Relaxed surfaces of CoGa5B6O18 (P-1)

Miller indices refer to the conventional cell with roughly a = 5.4 Å, b = 7.0 Å, c = 7.9 Å, alpha = 68.1°, beta = 104.1°, gamma = 77.3°. A slab's termination, or an adsorbate's site, needn't be the most stable one. Unless it was free, the lattice is the bulk crystal's, which may come from another functional.

A (122) slab (18 B, 3 Co, 15 Ga and 54 O atoms), relaxed in r2SCAN:
90
Lattice="8.3953 0 0 -0.9902 11.4775 0 0 0 20.9577" pbc="T T F"
O 2.627 10.073 7.047
O 7.162 10.683 7.026
O 6.01 2.475 7.113
O 2.256 3.05 7.076
O 0.08 6.257 7.055
O 4.693 6.848 7.053
O 5.672 0.183 7.699
O 1.68 0.485 7.685
O 2.202 7.81 7.712
O 6.594 8.145 7.72
B -0.086 10.792 7.714
B 6.417 1.368 7.76
B 3.406 3.134 7.773
O -0.293 3.982 7.76
O 4.192 4.288 7.765
B 0.455 5.175 7.753
B 5.83 6.967 7.764
B 2.955 8.985 7.765
Ga 3.655 0.237 7.929
Co 6.132 4.114 7.927
Ga 0.187 7.899 7.931
Ga 5.71 9.939 7.932
Ga 0.792 2.288 7.954
Ga 3.246 6.12 7.957
O 7.566 1.381 8.578
O 3.797 2.075 8.622
O 1.614 5.209 8.573
O 6.264 5.951 8.632
O 4.077 9.036 8.633
O 0.357 9.746 8.557
O 6.035 3.42 9.64
O 0.101 7.256 9.743
O 6.273 10.333 9.724
O 2.544 11.071 9.73
O 1.364 2.655 9.768
O 3.789 6.527 9.761
B 7.167 3.527 10.417
O 0.977 0.431 10.486
Ga 7.402 0.638 10.474
O 5.424 0.819 10.482
B 1.715 1.577 10.54
Ga 4.441 2.552 10.479
O 3.458 4.285 10.476
Ga 1.48 4.466 10.484
O 7.905 4.672 10.472
B 4.199 5.444 10.49
Ga 6.9 6.395 10.471
B 1.261 7.327 10.473
O 5.877 8.112 10.501
Co 3.946 8.291 10.479
O 2.015 8.469 10.457
B 6.631 9.255 10.485
Ga 0.992 10.187 10.487
B 3.693 11.137 10.467
O 7.519 2.448 11.189
O 5.348 5.51 11.228
O 1.62 6.248 11.234
O -0.604 9.326 11.215
O 4.104 10.054 11.197
O 2.848 1.683 11.317
O 5.085 3.029 12.336
O 3.815 7.546 12.325
O 1.628 10.631 12.326
O 1.317 3.722 12.379
O 7.535 6.835 12.4
O 6.278 11.372 12.385
Co 2.75 0.99 13.031
Ga 8.09 2.815 13.004
Ga 5.227 4.867 13.029
Ga 2.182 6.642 13.026
Ga -0.69 8.683 13.027
Ga 4.646 10.461 13.001
O 4.69 0.816 13.193
O 0.78 1.122 13.197
B 5.477 1.97 13.185
B 2.466 3.736 13.198
B -0.417 5.789 13.244
B 4.937 7.597 13.192
O 1.298 8.437 13.237
O 5.69 8.771 13.246
B 2.062 9.615 13.194
B -0.958 11.406 13.205
O 7.202 4.619 13.273
O 3.211 4.921 13.258
O 2.873 2.629 13.844
O 6.626 2.054 13.882
O 0.73 5.899 13.932
O 5.266 6.509 13.911
O 3.199 9.733 13.905
O -0.583 10.325 13.903

A (122) slab with H2O added as an adsorbate (18 B, 3 Co, 15 Ga, 2 H and 55 O atoms), relaxed in r2SCAN with the first 54 atoms held:
93
Lattice="8.3953 0 0 -0.9902 11.4775 0 0 0 20.9577" pbc="T T F"
O 2.256 3.05 5.826
O 0.08 6.257 5.805
O 4.693 6.848 5.803
O 2.627 10.073 5.797
O 7.162 10.683 5.776
O 6.01 2.475 5.863
O 5.672 0.183 6.449
O 1.68 0.485 6.435
B 6.417 1.368 6.51
B 3.406 3.134 6.523
O -0.293 3.982 6.51
O 4.192 4.288 6.515
B 0.455 5.175 6.503
B 5.83 6.967 6.514
O 2.202 7.81 6.462
O 6.594 8.145 6.47
B 2.955 8.985 6.515
B -0.086 10.792 6.464
Ga 3.655 0.237 6.679
Ga 0.792 2.288 6.704
Co 6.132 4.114 6.677
Ga 3.246 6.12 6.707
Ga 0.187 7.899 6.681
Ga 5.71 9.939 6.682
O 7.566 1.381 7.328
O 1.614 5.209 7.323
O 0.357 9.746 7.307
O 3.797 2.075 7.372
O 6.264 5.951 7.382
O 4.077 9.036 7.383
O 6.035 3.42 8.39
O 1.364 2.655 8.518
O 3.789 6.527 8.511
O 0.101 7.256 8.493
O 6.273 10.333 8.474
O 2.544 11.071 8.48
O 0.977 0.431 9.236
Ga 7.402 0.638 9.224
O 5.424 0.819 9.232
Ga 4.441 2.552 9.229
B 7.167 3.527 9.167
O 3.458 4.285 9.226
Ga 1.48 4.466 9.234
O 7.905 4.672 9.222
B 4.199 5.444 9.24
Ga 6.9 6.395 9.221
B 1.261 7.327 9.223
Co 3.946 8.291 9.229
O 2.015 8.469 9.207
B 6.631 9.255 9.235
Ga 0.992 10.187 9.237
B 3.693 11.137 9.217
B 1.715 1.577 9.29
O 5.877 8.112 9.251
O 7.516 2.449 9.94
O 4.102 10.052 9.95
O 5.348 5.512 9.98
O 1.618 6.249 9.984
O -0.608 9.329 9.973
O 2.847 1.682 10.066
O 5.093 3.019 11.098
O 1.311 3.733 11.129
O 3.814 7.555 11.081
O 1.633 10.605 11.073
O 6.278 11.359 11.126
O 7.533 6.838 11.153
Ga 8.092 2.832 11.748
Ga 4.642 10.472 11.741
Ga 5.222 4.859 11.777
Ga 2.185 6.615 11.774
Ga -0.698 8.681 11.772
Co 2.735 0.967 11.855
O 0.758 1.129 11.926
B 5.492 1.959 11.944
B 2.465 3.733 11.943
B 4.938 7.597 11.944
B 2.067 9.58 11.91
B -0.975 11.426 11.943
O 4.723 0.793 11.961
O 7.198 4.625 12.027
O 3.212 4.929 11.995
B -0.422 5.792 11.999
O 1.292 8.421 11.992
O 5.693 8.777 12.004
O 6.645 2.052 12.637
O 2.879 2.657 12.609
O 0.724 5.902 12.691
O 5.267 6.509 12.659
O 3.195 9.714 12.661
O -0.591 10.347 12.675
O 2.594 0.234 13.63
H 0.785 11.161 13.582
H 2.344 11.073 13.692

A (122) slab with H2O added as an adsorbate (18 B, 3 Co, 15 Ga, 2 H and 55 O atoms), relaxed in r2SCAN with the first 54 atoms held:
93
Lattice="8.3953 0 0 -0.9902 11.4775 0 0 0 20.9577" pbc="T T F"
O 2.256 3.05 5.826
O 0.08 6.257 5.805
O 4.693 6.848 5.803
O 2.627 10.073 5.797
O 7.162 10.683 5.776
O 6.01 2.475 5.863
O 5.672 0.183 6.449
O 1.68 0.485 6.435
B 6.417 1.368 6.51
B 3.406 3.134 6.523
O -0.293 3.982 6.51
O 4.192 4.288 6.515
B 0.455 5.175 6.503
B 5.83 6.967 6.514
O 2.202 7.81 6.462
O 6.594 8.145 6.47
B 2.955 8.985 6.515
B -0.086 10.792 6.464
Ga 3.655 0.237 6.679
Ga 0.792 2.288 6.704
Co 6.132 4.114 6.677
Ga 3.246 6.12 6.707
Ga 0.187 7.899 6.681
Ga 5.71 9.939 6.682
O 7.566 1.381 7.328
O 1.614 5.209 7.323
O 0.357 9.746 7.307
O 3.797 2.075 7.372
O 6.264 5.951 7.382
O 4.077 9.036 7.383
O 6.035 3.42 8.39
O 1.364 2.655 8.518
O 3.789 6.527 8.511
O 0.101 7.256 8.493
O 6.273 10.333 8.474
O 2.544 11.071 8.48
O 0.977 0.431 9.236
Ga 7.402 0.638 9.224
O 5.424 0.819 9.232
Ga 4.441 2.552 9.229
B 7.167 3.527 9.167
O 3.458 4.285 9.226
Ga 1.48 4.466 9.234
O 7.905 4.672 9.222
B 4.199 5.444 9.24
Ga 6.9 6.395 9.221
B 1.261 7.327 9.223
Co 3.946 8.291 9.229
O 2.015 8.469 9.207
B 6.631 9.255 9.235
Ga 0.992 10.187 9.237
B 3.693 11.137 9.217
B 1.715 1.577 9.29
O 5.877 8.112 9.251
O 7.517 2.446 9.939
O 5.349 5.5 9.972
O 1.617 6.259 10.014
O -0.607 9.331 9.965
O 4.095 10.055 9.955
O 2.846 1.682 10.07
O 3.842 7.544 11.029
O 5.077 2.996 11.08
O 1.316 3.707 11.138
O 7.498 6.832 11.136
O 1.625 10.642 11.069
O 6.271 11.371 11.134
Ga 8.084 2.814 11.75
Ga 4.632 10.462 11.743
Co 2.739 0.985 11.783
Ga 5.211 4.839 11.754
Ga -0.699 8.682 11.765
O 0.775 1.118 11.948
B 5.476 1.948 11.935
Ga 2.18 6.645 11.918
B 4.957 7.591 11.873
B 2.017 9.618 11.928
O 4.688 0.79 11.955
B 2.467 3.714 11.951
O 7.162 4.6 11.992
O 3.222 4.887 12.014
B -0.461 5.776 11.972
O 1.248 8.459 11.963
O 5.683 8.778 11.997
B -0.968 11.405 11.956
O 6.623 2.042 12.634
O 2.867 2.608 12.608
O 5.275 6.507 12.631
O 0.663 5.872 12.675
O 3.158 9.717 12.667
O -0.598 10.325 12.659
H 3.055 8.193 13.612
O 2.925 7.217 13.709
H 3.821 6.835 13.775

A (122) slab with NH3 added as an adsorbate (18 B, 3 Co, 15 Ga, 3 H, 1 N and 54 O atoms), relaxed in r2SCAN with the first 54 atoms held:
94
Lattice="8.3953 0 0 -0.9902 11.4775 0 0 0 20.9577" pbc="T T F"
O 2.256 3.05 5.826
O 0.08 6.257 5.805
O 4.693 6.848 5.803
O 2.627 10.073 5.797
O 7.162 10.683 5.776
O 6.01 2.475 5.863
O 5.672 0.183 6.449
O 1.68 0.485 6.435
B 6.417 1.368 6.51
B 3.406 3.134 6.523
O -0.293 3.982 6.51
O 4.192 4.288 6.515
B 0.455 5.175 6.503
B 5.83 6.967 6.514
O 2.202 7.81 6.462
O 6.594 8.145 6.47
B 2.955 8.985 6.515
B -0.086 10.792 6.464
Ga 3.655 0.237 6.679
Ga 0.792 2.288 6.704
Co 6.132 4.114 6.677
Ga 3.246 6.12 6.707
Ga 0.187 7.899 6.681
Ga 5.71 9.939 6.682
O 7.566 1.381 7.328
O 1.614 5.209 7.323
O 0.357 9.746 7.307
O 3.797 2.075 7.372
O 6.264 5.951 7.382
O 4.077 9.036 7.383
O 6.035 3.42 8.39
O 1.364 2.655 8.518
O 3.789 6.527 8.511
O 0.101 7.256 8.493
O 6.273 10.333 8.474
O 2.544 11.071 8.48
O 0.977 0.431 9.236
Ga 7.402 0.638 9.224
O 5.424 0.819 9.232
Ga 4.441 2.552 9.229
B 7.167 3.527 9.167
O 3.458 4.285 9.226
Ga 1.48 4.466 9.234
O 7.905 4.672 9.222
B 4.199 5.444 9.24
Ga 6.9 6.395 9.221
B 1.261 7.327 9.223
Co 3.946 8.291 9.229
O 2.015 8.469 9.207
B 6.631 9.255 9.235
Ga 0.992 10.187 9.237
B 3.693 11.137 9.217
B 1.715 1.577 9.29
O 5.877 8.112 9.251
O 7.513 2.449 9.943
O 4.101 10.052 9.948
O 5.349 5.51 9.979
O 1.616 6.249 9.985
O -0.606 9.328 9.971
O 2.85 1.679 10.058
O 5.09 3.021 11.106
O 1.313 3.73 11.132
O 3.817 7.544 11.074
O 1.63 10.611 11.093
O 6.274 11.364 11.126
O 7.536 6.835 11.153
Ga 8.092 2.825 11.745
Ga 4.643 10.464 11.738
Ga 5.225 4.86 11.773
Ga 2.184 6.627 11.771
Ga -0.697 8.68 11.77
Co 2.739 0.964 11.883
O 0.751 1.125 11.949
B 5.494 1.961 11.949
B 2.463 3.743 11.949
B 4.937 7.592 11.94
B 2.07 9.586 11.927
O 4.729 0.796 11.971
O 7.201 4.623 12.028
O 3.211 4.934 11.995
B -0.418 5.79 11.999
O 1.292 8.422 11.999
O 5.693 8.768 11.998
B -0.98 11.416 11.951
O 2.866 2.671 12.639
O 6.644 2.062 12.651
O 0.727 5.901 12.693
O 5.265 6.505 12.663
O 3.21 9.693 12.653
O -0.615 10.331 12.674
N 2.636 0.335 13.685
H 0.809 11.233 13.781
H 2.471 11.265 13.912
H 2.575 1.167 14.262

A (122) slab with NH3 added as an adsorbate (18 B, 3 Co, 15 Ga, 3 H, 1 N and 54 O atoms), relaxed in r2SCAN with the first 54 atoms held:
94
Lattice="8.3953 0 0 -0.9902 11.4775 0 0 0 20.9577" pbc="T T F"
O 2.256 3.05 5.826
O 0.08 6.257 5.805
O 4.693 6.848 5.803
O 2.627 10.073 5.797
O 7.162 10.683 5.776
O 6.01 2.475 5.863
O 5.672 0.183 6.449
O 1.68 0.485 6.435
B 6.417 1.368 6.51
B 3.406 3.134 6.523
O -0.293 3.982 6.51
O 4.192 4.288 6.515
B 0.455 5.175 6.503
B 5.83 6.967 6.514
O 2.202 7.81 6.462
O 6.594 8.145 6.47
B 2.955 8.985 6.515
B -0.086 10.792 6.464
Ga 3.655 0.237 6.679
Ga 0.792 2.288 6.704
Co 6.132 4.114 6.677
Ga 3.246 6.12 6.707
Ga 0.187 7.899 6.681
Ga 5.71 9.939 6.682
O 7.566 1.381 7.328
O 1.614 5.209 7.323
O 0.357 9.746 7.307
O 3.797 2.075 7.372
O 6.264 5.951 7.382
O 4.077 9.036 7.383
O 6.035 3.42 8.39
O 1.364 2.655 8.518
O 3.789 6.527 8.511
O 0.101 7.256 8.493
O 6.273 10.333 8.474
O 2.544 11.071 8.48
O 0.977 0.431 9.236
Ga 7.402 0.638 9.224
O 5.424 0.819 9.232
Ga 4.441 2.552 9.229
B 7.167 3.527 9.167
O 3.458 4.285 9.226
Ga 1.48 4.466 9.234
O 7.905 4.672 9.222
B 4.199 5.444 9.24
Ga 6.9 6.395 9.221
B 1.261 7.327 9.223
Co 3.946 8.291 9.229
O 2.015 8.469 9.207
B 6.631 9.255 9.235
Ga 0.992 10.187 9.237
B 3.693 11.137 9.217
B 1.715 1.577 9.29
O 5.877 8.112 9.251
O 7.512 2.451 9.945
O 5.348 5.509 9.979
O 1.618 6.245 9.982
O -0.602 9.318 9.957
O 4.1 10.066 9.982
O 2.845 1.692 10.069
O 5.078 3.039 11.081
O 1.312 3.722 11.129
O 7.531 6.805 11.14
O 3.814 7.528 11.082
O 1.597 10.635 11.069
O 6.309 11.378 11.09
Ga 8.083 2.812 11.744
Ga -0.704 8.662 11.748
Co 2.74 0.998 11.776
Ga 5.222 4.862 11.772
Ga 2.176 6.64 11.767
O 4.647 0.844 11.949
B 5.442 1.981 11.929
B 2.456 3.738 11.95
B 4.941 7.565 11.938
B 2.02 9.604 11.921
Ga 4.68 10.472 11.913
B -0.945 11.403 11.904
O 0.776 1.13 11.96
O 7.204 4.601 12.033
O 3.202 4.92 12.011
B -0.417 5.773 11.991
O 1.257 8.42 11.951
O 5.709 8.721 11.988
O 6.594 2.065 12.643
O 2.858 2.633 12.607
O -0.587 10.323 12.632
O 0.726 5.894 12.687
O 5.259 6.482 12.677
O 3.13 9.707 12.654
N 5.291 10.946 13.809
H 6.435 0.478 13.852
H 6.149 10.467 14.06
H 4.536 10.678 14.428

A (122) slab (18 B, 3 Co, 15 Ga and 54 O atoms), relaxed in HSE06+D4 with the first 54 atoms held:
90
Lattice="8.3953 0 0 -0.9902 11.4775 0 0 0 20.9577" pbc="T T F"
O 2.256 3.05 5.826
O 0.08 6.257 5.805
O 4.693 6.848 5.803
O 2.627 10.073 5.797
O 7.162 10.683 5.776
O 6.01 2.475 5.863
O 5.672 0.183 6.449
O 1.68 0.485 6.435
B 6.417 1.368 6.51
B 3.406 3.134 6.523
O -0.293 3.982 6.51
O 4.192 4.288 6.515
B 0.455 5.175 6.503
B 5.83 6.967 6.514
O 2.202 7.81 6.462
O 6.594 8.145 6.47
B 2.955 8.985 6.515
B -0.086 10.792 6.464
Ga 3.655 0.237 6.679
Ga 0.792 2.288 6.704
Co 6.132 4.114 6.677
Ga 3.246 6.12 6.707
Ga 0.187 7.899 6.681
Ga 5.71 9.939 6.682
O 7.566 1.381 7.328
O 1.614 5.209 7.323
O 0.357 9.746 7.307
O 3.797 2.075 7.372
O 6.264 5.951 7.382
O 4.077 9.036 7.383
O 6.035 3.42 8.39
O 1.364 2.655 8.518
O 3.789 6.527 8.511
O 0.101 7.256 8.493
O 6.273 10.333 8.474
O 2.544 11.071 8.48
O 0.977 0.431 9.236
Ga 7.402 0.638 9.224
O 5.424 0.819 9.232
Ga 4.441 2.552 9.229
B 7.167 3.527 9.167
O 3.458 4.285 9.226
Ga 1.48 4.466 9.234
O 7.905 4.672 9.222
B 4.199 5.444 9.24
Ga 6.9 6.395 9.221
B 1.261 7.327 9.223
Co 3.946 8.291 9.229
O 2.015 8.469 9.207
B 6.631 9.255 9.235
Ga 0.992 10.187 9.237
B 3.693 11.137 9.217
B 1.715 1.577 9.29
O 5.877 8.112 9.251
O 7.521 2.449 9.929
O 4.103 10.049 9.934
O 5.349 5.51 9.966
O 1.621 6.248 9.972
O -0.603 9.325 9.953
O 2.848 1.679 10.06
O 3.818 7.552 11.048
O 5.088 3.03 11.07
O 1.317 3.72 11.116
O 7.538 6.835 11.133
O 1.633 10.637 11.066
O 6.281 11.371 11.121
Ga 8.092 2.814 11.73
Ga 4.652 10.459 11.726
Co 2.755 0.99 11.758
Ga 5.23 4.866 11.757
Ga 2.185 6.642 11.752
Ga -0.687 8.679 11.754
O 4.686 0.822 11.918
O 0.79 1.112 11.921
B 5.476 1.969 11.912
B 2.47 3.732 11.923
B 4.94 7.597 11.912
B 2.068 9.614 11.922
B -0.952 11.403 11.93
O 7.207 4.622 12.001
O 3.21 4.917 11.984
B -0.415 5.788 11.971
O 1.305 8.44 11.961
O 5.692 8.767 11.969
O 6.628 2.055 12.6
O 2.873 2.622 12.562
O 5.261 6.508 12.626
O 3.206 9.735 12.625
O -0.584 10.32 12.624
O 0.732 5.905 12.653

A (122) slab with H2O added as an adsorbate (18 B, 3 Co, 15 Ga, 2 H and 55 O atoms), relaxed in HSE06+D4 with the first 54 atoms held:
93
Lattice="8.3953 0 0 -0.9902 11.4775 0 0 0 20.9577" pbc="T T F"
O 2.256 3.05 5.826
O 0.08 6.257 5.805
O 4.693 6.848 5.803
O 2.627 10.073 5.797
O 7.162 10.683 5.776
O 6.01 2.475 5.863
O 5.672 0.183 6.449
O 1.68 0.485 6.435
B 6.417 1.368 6.51
B 3.406 3.134 6.523
O -0.293 3.982 6.51
O 4.192 4.288 6.515
B 0.455 5.175 6.503
B 5.83 6.967 6.514
O 2.202 7.81 6.462
O 6.594 8.145 6.47
B 2.955 8.985 6.515
B -0.086 10.792 6.464
Ga 3.655 0.237 6.679
Ga 0.792 2.288 6.704
Co 6.132 4.114 6.677
Ga 3.246 6.12 6.707
Ga 0.187 7.899 6.681
Ga 5.71 9.939 6.682
O 7.566 1.381 7.328
O 1.614 5.209 7.323
O 0.357 9.746 7.307
O 3.797 2.075 7.372
O 6.264 5.951 7.382
O 4.077 9.036 7.383
O 6.035 3.42 8.39
O 1.364 2.655 8.518
O 3.789 6.527 8.511
O 0.101 7.256 8.493
O 6.273 10.333 8.474
O 2.544 11.071 8.48
O 0.977 0.431 9.236
Ga 7.402 0.638 9.224
O 5.424 0.819 9.232
Ga 4.441 2.552 9.229
B 7.167 3.527 9.167
O 3.458 4.285 9.226
Ga 1.48 4.466 9.234
O 7.905 4.672 9.222
B 4.199 5.444 9.24
Ga 6.9 6.395 9.221
B 1.261 7.327 9.223
Co 3.946 8.291 9.229
O 2.015 8.469 9.207
B 6.631 9.255 9.235
Ga 0.992 10.187 9.237
B 3.693 11.137 9.217
B 1.715 1.577 9.29
O 5.877 8.112 9.251
O 7.518 2.449 9.931
O 4.101 10.047 9.937
O 5.348 5.512 9.969
O 1.62 6.249 9.973
O -0.607 9.329 9.962
O 2.846 1.68 10.059
O 5.096 3.02 11.084
O 1.312 3.734 11.119
O 7.535 6.839 11.138
O 3.816 7.562 11.055
O 1.636 10.61 11.06
O 6.28 11.359 11.114
Ga 8.093 2.83 11.726
Ga 4.644 10.474 11.718
Co 2.737 0.968 11.834
Ga 5.225 4.859 11.757
Ga 2.189 6.616 11.752
Ga -0.697 8.681 11.751
O 4.72 0.796 11.933
O 0.764 1.124 11.901
B 5.491 1.957 11.922
B 2.471 3.731 11.921
B 4.94 7.6 11.915
B 2.069 9.581 11.889
B -0.97 11.426 11.919
O 7.201 4.629 12.006
O 3.213 4.926 11.975
B -0.421 5.792 11.977
O 1.297 8.425 11.967
O 5.693 8.777 11.98
O 6.645 2.052 12.608
O 2.88 2.65 12.575
O 5.263 6.512 12.627
O 3.195 9.719 12.635
O -0.59 10.348 12.648
O 0.724 5.909 12.663
O 2.596 0.224 13.592
H 0.781 11.166 13.554
H 2.337 11.057 13.658

A (122) slab with NH3 added as an adsorbate (18 B, 3 Co, 15 Ga, 3 H, 1 N and 54 O atoms), relaxed in HSE06+D4 with the first 54 atoms held:
94
Lattice="8.3953 0 0 -0.9902 11.4775 0 0 0 20.9577" pbc="T T F"
O 2.256 3.05 5.826
O 0.08 6.257 5.805
O 4.693 6.848 5.803
O 2.627 10.073 5.797
O 7.162 10.683 5.776
O 6.01 2.475 5.863
O 5.672 0.183 6.449
O 1.68 0.485 6.435
B 6.417 1.368 6.51
B 3.406 3.134 6.523
O -0.293 3.982 6.51
O 4.192 4.288 6.515
B 0.455 5.175 6.503
B 5.83 6.967 6.514
O 2.202 7.81 6.462
O 6.594 8.145 6.47
B 2.955 8.985 6.515
B -0.086 10.792 6.464
Ga 3.655 0.237 6.679
Ga 0.792 2.288 6.704
Co 6.132 4.114 6.677
Ga 3.246 6.12 6.707
Ga 0.187 7.899 6.681
Ga 5.71 9.939 6.682
O 7.566 1.381 7.328
O 1.614 5.209 7.323
O 0.357 9.746 7.307
O 3.797 2.075 7.372
O 6.264 5.951 7.382
O 4.077 9.036 7.383
O 6.035 3.42 8.39
O 1.364 2.655 8.518
O 3.789 6.527 8.511
O 0.101 7.256 8.493
O 6.273 10.333 8.474
O 2.544 11.071 8.48
O 0.977 0.431 9.236
Ga 7.402 0.638 9.224
O 5.424 0.819 9.232
Ga 4.441 2.552 9.229
B 7.167 3.527 9.167
O 3.458 4.285 9.226
Ga 1.48 4.466 9.234
O 7.905 4.672 9.222
B 4.199 5.444 9.24
Ga 6.9 6.395 9.221
B 1.261 7.327 9.223
Co 3.946 8.291 9.229
O 2.015 8.469 9.207
B 6.631 9.255 9.235
Ga 0.992 10.187 9.237
B 3.693 11.137 9.217
B 1.715 1.577 9.29
O 5.877 8.112 9.251
O 7.516 2.45 9.933
O 4.101 10.047 9.934
O 2.849 1.677 10.05
O 5.35 5.51 9.968
O 1.618 6.249 9.974
O -0.605 9.327 9.96
O 3.819 7.551 11.049
O 5.092 3.02 11.093
O 1.315 3.731 11.122
O 7.538 6.836 11.139
O 1.634 10.615 11.08
O 6.276 11.364 11.112
Ga 8.095 2.823 11.723
Ga 2.187 6.626 11.749
Ga -0.696 8.679 11.749
Ga 4.645 10.467 11.714
Ga 5.229 4.86 11.754
O 4.727 0.798 11.945
Co 2.741 0.965 11.857
O 0.757 1.119 11.922
B 5.495 1.958 11.926
B 2.468 3.74 11.929
B 4.939 7.595 11.912
B 2.072 9.585 11.904
B -0.975 11.417 11.926
O 7.204 4.627 12.008
O 3.212 4.93 11.976
B -0.418 5.79 11.977
O 1.297 8.425 11.974
O 5.693 8.768 11.973
O 6.645 2.061 12.621
O 2.864 2.663 12.607
O 5.261 6.509 12.63
O 3.211 9.696 12.625
O -0.614 10.332 12.647
O 0.726 5.907 12.666
N 2.638 0.328 13.646
H 0.796 11.253 13.745
H 2.453 11.225 13.857
H 2.615 1.153 14.232
